Relaxed point defects in Sr4SiP4 (P-43n)

Each is one defect in a periodic cell, named by the atoms that it adds and removes. Nearby atoms may have rearranged, and its site needn't be the most stable one. Unless it was free, the lattice is the bulk crystal's, which may come from another functional.

One interstitial Si atom (P64Si17Sr64, charge +3, atomic moments summing to 0.3 μB), relaxed in r2SCAN+rVV10:
145
Lattice="12.4083 12.4083 0 12.4083 0 -12.4083 0 12.4083 -12.4083" pbc="T T T"
Sr 14.17 14.218 -23.022
Sr 17.44 16.996 -23.027
Sr 19.777 20.288 -23.003
Sr 22.976 23.001 -22.992
Sr 14.013 11.248 -20.386
Sr 10.751 13.584 -20.431
Sr 20.433 16.848 -20.39
Sr 16.791 20.421 -20.437
Sr 14.208 17.447 -20.271
Sr 23.002 19.788 -20.267
P 10.982 10.539 -19.894
P 13.829 14.273 -19.911
P 17.293 17.291 -19.927
P 19.908 19.933 -19.916
Sr 20.265 23.004 -19.803
Sr 16.943 14.225 -19.697
Si 12.406 9.296 -18.613
Si 12.406 15.515 -18.613
Si 18.595 18.616 -18.611
Sr 7.87 14.225 -17.524
Sr 16.942 23.007 -17.525
Sr 16.955 10.597 -17.42
Sr 20.265 14.227 -17.42
P 13.83 10.544 -17.331
P 10.983 14.269 -17.316
P 19.906 17.299 -17.306
P 17.295 19.94 -17.294
P 11.117 8.069 -17.195
P 13.696 16.745 -17.198
Sr 14.222 7.382 -16.961
Sr 10.602 17.447 -16.958
Sr 22.999 17.442 -16.961
Sr 14.211 19.784 -16.957
Sr 10.799 11.247 -16.837
Sr 14.061 13.587 -16.792
Sr 16.791 16.809 -16.786
Sr 20.434 20.383 -16.832
P 7.595 11.142 -16.709
P 17.196 13.7 -16.747
Si 6.204 12.412 -15.492
Si 18.611 12.411 -15.508
P 17.32 11.001 -14.277
P 19.9 13.822 -14.277
Sr 17.446 7.881 -14.22
Sr 14.243 10.592 -14.231
Sr 10.64 14.218 -14.202
Sr 22.976 14.231 -14.232
Sr 19.775 16.943 -14.22
Sr 7.371 16.996 -14.197
Sr 17.442 20.235 -14.196
Sr 14.172 23.013 -14.201
Sr 13.535 4.434 -14.075
Sr 11.278 7.98 -14.075
Sr 13.579 16.817 -14.066
Sr 11.235 20.413 -14.066
P 5.031 11.12 -13.991
P 7.376 13.707 -13.996
P 10.537 4.915 -13.827
P 14.276 7.499 -13.828
Sr 8.253 10.552 -13.752
Sr 4.149 14.273 -13.755
P 10.521 17.298 -13.804
P 14.293 19.933 -13.804
P 8.058 7.573 -13.732
P 11.152 11.11 -13.739
P 13.731 13.739 -13.711
P 16.745 17.205 -13.695
Sr 20.413 10.756 -13.575
Sr 16.807 14.067 -13.574
Si 9.306 6.195 -12.419
Si 15.507 6.219 -12.419
Si 6.203 12.412 -12.407
Si 12.458 12.412 -12.408
Si 24.762 12.411 -12.408
Si 9.306 18.627 -12.399
Si 15.507 18.603 -12.399
Sr 16.808 10.755 -11.241
Sr 20.413 14.067 -11.24
P 11.082 1.329 -11.104
P 8.066 4.797 -11.123
P 4.349 7.573 -11.084
P 16.747 7.617 -11.122
Sr 4.151 10.551 -11.058
P 1.253 11.112 -11.076
P 13.73 11.085 -11.104
P 11.152 13.711 -11.076
Sr 8.253 14.269 -11.06
P 8.055 17.249 -11.084
P 14.289 4.89 -11.016
P 10.524 7.524 -11.015
P 14.273 17.324 -10.991
P 10.54 19.907 -10.99
Sr 11.232 4.406 -10.753
Sr 13.58 8.008 -10.754
P 7.374 11.116 -10.818
P 5.033 13.701 -10.824
Sr 11.276 16.84 -10.745
Sr 13.536 20.39 -10.745
Sr 7.373 7.826 -10.618
Sr 10.643 10.603 -10.613
Sr 14.245 14.23 -10.585
Sr 17.444 16.942 -10.595
P 19.898 11 -10.538
P 17.323 13.821 -10.538
Si 6.203 12.41 -9.322
Si 18.611 12.411 -9.307
P 7.617 1.294 -8.068
P 4.81 11.142 -8.105
P 17.195 11.121 -8.068
P 7.593 13.683 -8.106
Sr 8.023 4.402 -8.029
Sr 4.379 7.975 -7.982
Sr 14.061 11.238 -8.023
Sr 10.799 13.574 -7.978
Sr 10.606 7.373 -7.863
Sr 14.219 17.443 -7.859
P 11.117 4.333 -7.621
P 1.289 8.073 -7.624
P 13.697 8.08 -7.621
P 11.116 16.749 -7.624
P 4.905 4.891 -7.509
P 7.52 7.532 -7.518
P 10.985 10.549 -7.502
P 13.83 14.283 -7.487
Sr 16.956 14.226 -7.394
Sr 7.871 10.597 -7.291
Si 6.218 6.208 -6.203
Si 12.407 9.307 -6.205
Si 12.406 15.527 -6.205
P 7.517 4.883 -4.887
P 4.907 7.525 -4.898
P 13.829 10.553 -4.907
P 10.982 14.279 -4.923
P 1.287 4.346 -4.787
P 11.116 8.078 -4.79
Sr 4.379 4.44 -4.426
Sr 8.022 8.013 -4.377
Sr 10.751 11.236 -4.383
Sr 14.013 13.576 -4.43
P 4.809 1.271 -4.3
P 7.617 11.123 -4.34
P 1.252 1.304 -1.331
P 4.348 4.843 -1.325
P 8.069 7.618 -1.286
P 11.082 11.083 -1.302

One Si vacancy (P64Si15Sr64, charge -4), relaxed in r2SCAN+rVV10:
143
Lattice="12.4083 12.4083 0 12.4083 0 -12.4083 0 12.4083 -12.4083" pbc="T T T"
Sr 17.125 17.246 -23.279
Sr 14.21 14.231 -22.967
Sr 19.776 20.31 -22.981
Sr 23.004 23.003 -23.017
Sr 20.338 16.804 -20.486
Sr 14.065 11.246 -20.431
Sr 10.751 13.582 -20.412
Sr 16.81 20.461 -20.433
Sr 14.184 17.424 -20.267
Sr 22.991 19.768 -20.277
P 10.982 10.553 -19.935
P 17.291 17.317 -19.918
P 19.937 19.933 -19.88
P 13.807 14.241 -19.835
Sr 16.95 14.254 -19.828
Sr 20.269 23.015 -19.784
Si 12.393 9.316 -18.644
Si 12.393 15.501 -18.579
Si 18.603 18.611 -18.606
P 13.807 10.58 -17.388
Sr 16.95 10.564 -17.392
Sr 7.86 14.211 -17.436
Sr 20.271 14.227 -17.443
Sr 16.954 22.996 -17.446
P 11.074 8.08 -17.259
P 10.982 14.261 -17.288
P 19.93 17.3 -17.296
P 17.306 19.914 -17.267
P 13.681 16.744 -17.163
Sr 14.186 7.394 -16.956
Sr 14.21 19.783 -16.978
Sr 23.048 17.446 -16.927
Sr 10.58 17.456 -16.948
P 7.629 11.086 -16.756
Sr 10.751 11.233 -16.808
Sr 14.065 13.573 -16.789
P 17.204 13.705 -16.764
Sr 16.798 16.797 -16.808
Sr 20.424 20.411 -16.795
Si 6.218 12.376 -15.518
Si 18.614 12.412 -15.51
Sr 14.21 10.586 -14.255
P 4.929 10.96 -14.277
P 17.335 10.998 -14.281
P 7.538 13.762 -14.283
P 19.928 13.83 -14.285
Sr 10.595 14.222 -14.205
Sr 23.089 14.284 -14.216
Sr 7.364 16.917 -14.239
Sr 19.811 16.961 -14.213
Sr 17.446 20.261 -14.208
Sr 14.221 23.014 -14.223
P 14.122 7.693 -14.058
Sr 11.245 8.037 -14.105
Sr 13.573 16.812 -14.056
Sr 11.209 20.417 -14.061
Sr 17.126 7.57 -13.942
Sr 13.892 4.67 -13.775
P 10.563 4.923 -13.813
P 10.556 17.324 -13.813
P 14.273 19.901 -13.829
P 8.054 7.611 -13.693
P 11.083 11.136 -13.726
P 13.715 13.752 -13.707
P 16.747 17.192 -13.695
Sr 8.03 10.744 -13.563
Sr 20.378 10.723 -13.573
Sr 16.81 14.043 -13.575
Sr 4.425 14.064 -13.596
Si 9.333 6.206 -12.408
Si 0.008 12.405 -12.408
Si 12.417 12.412 -12.404
Si 9.278 18.613 -12.408
Si 15.51 18.613 -12.407
Sr 4.402 10.775 -11.236
Sr 16.834 10.753 -11.216
Sr 7.97 14.095 -11.24
Sr 20.438 14.074 -11.249
P 11.084 1.271 -11.087
P 8.05 4.8 -11.12
P 4.341 7.626 -11.119
P 1.305 11.068 -11.104
P 13.728 11.1 -11.112
P 11.09 13.721 -11.092
P 8.042 17.209 -11.126
P 10.568 7.487 -11.004
Sr 13.894 7.742 -11.04
P 14.269 17.325 -10.986
P 10.561 19.899 -11.002
P 16.901 7.855 -10.918
P 14.117 4.718 -10.757
Sr 11.208 16.805 -10.756
Sr 13.575 20.418 -10.76
Sr 11.242 4.37 -10.711
Sr 7.403 7.858 -10.599
Sr 10.681 10.534 -10.597
Sr 14.222 14.211 -10.591
Sr 17.444 16.965 -10.602
P 7.518 10.988 -10.528
P 19.945 11.057 -10.53
P 4.929 13.821 -10.532
P 17.339 13.858 -10.535
Si 6.205 12.406 -9.303
Si 18.626 12.441 -9.295
P 7.629 1.326 -8.056
P 7.624 13.687 -8.056
Sr 8.016 4.407 -8.016
Sr 4.389 8.021 -8.005
P 4.795 11.112 -8.048
Sr 14.068 11.191 -8.048
P 17.213 11.184 -8.032
Sr 10.748 13.575 -8.02
Sr 10.643 7.37 -7.891
Sr 14.207 17.444 -7.838
P 1.273 8.077 -7.654
P 11.073 4.326 -7.556
P 13.684 8.08 -7.615
P 11.092 16.732 -7.626
P 4.896 4.902 -7.543
P 7.523 7.519 -7.515
P 10.986 10.553 -7.48
P 13.815 14.257 -7.5
Sr 7.863 10.591 -7.37
Sr 16.954 14.229 -7.365
Si 6.194 6.207 -6.205
Si 12.405 9.308 -6.201
Si 12.405 15.509 -6.206
P 7.527 4.885 -4.93
P 4.883 7.498 -4.893
P 13.815 10.565 -4.908
P 10.986 14.261 -4.927
P 1.274 4.332 -4.792
P 11.092 8.082 -4.782
P 4.804 1.223 -4.372
Sr 4.4 4.356 -4.379
Sr 10.748 11.24 -4.384
Sr 14.068 13.628 -4.356
Sr 7.929 8.014 -4.326
P 7.624 11.134 -4.348
P 4.488 4.554 -1.486
P 1.32 1.308 -1.291
P 8.049 7.61 -1.281
P 11.088 11.093 -1.311
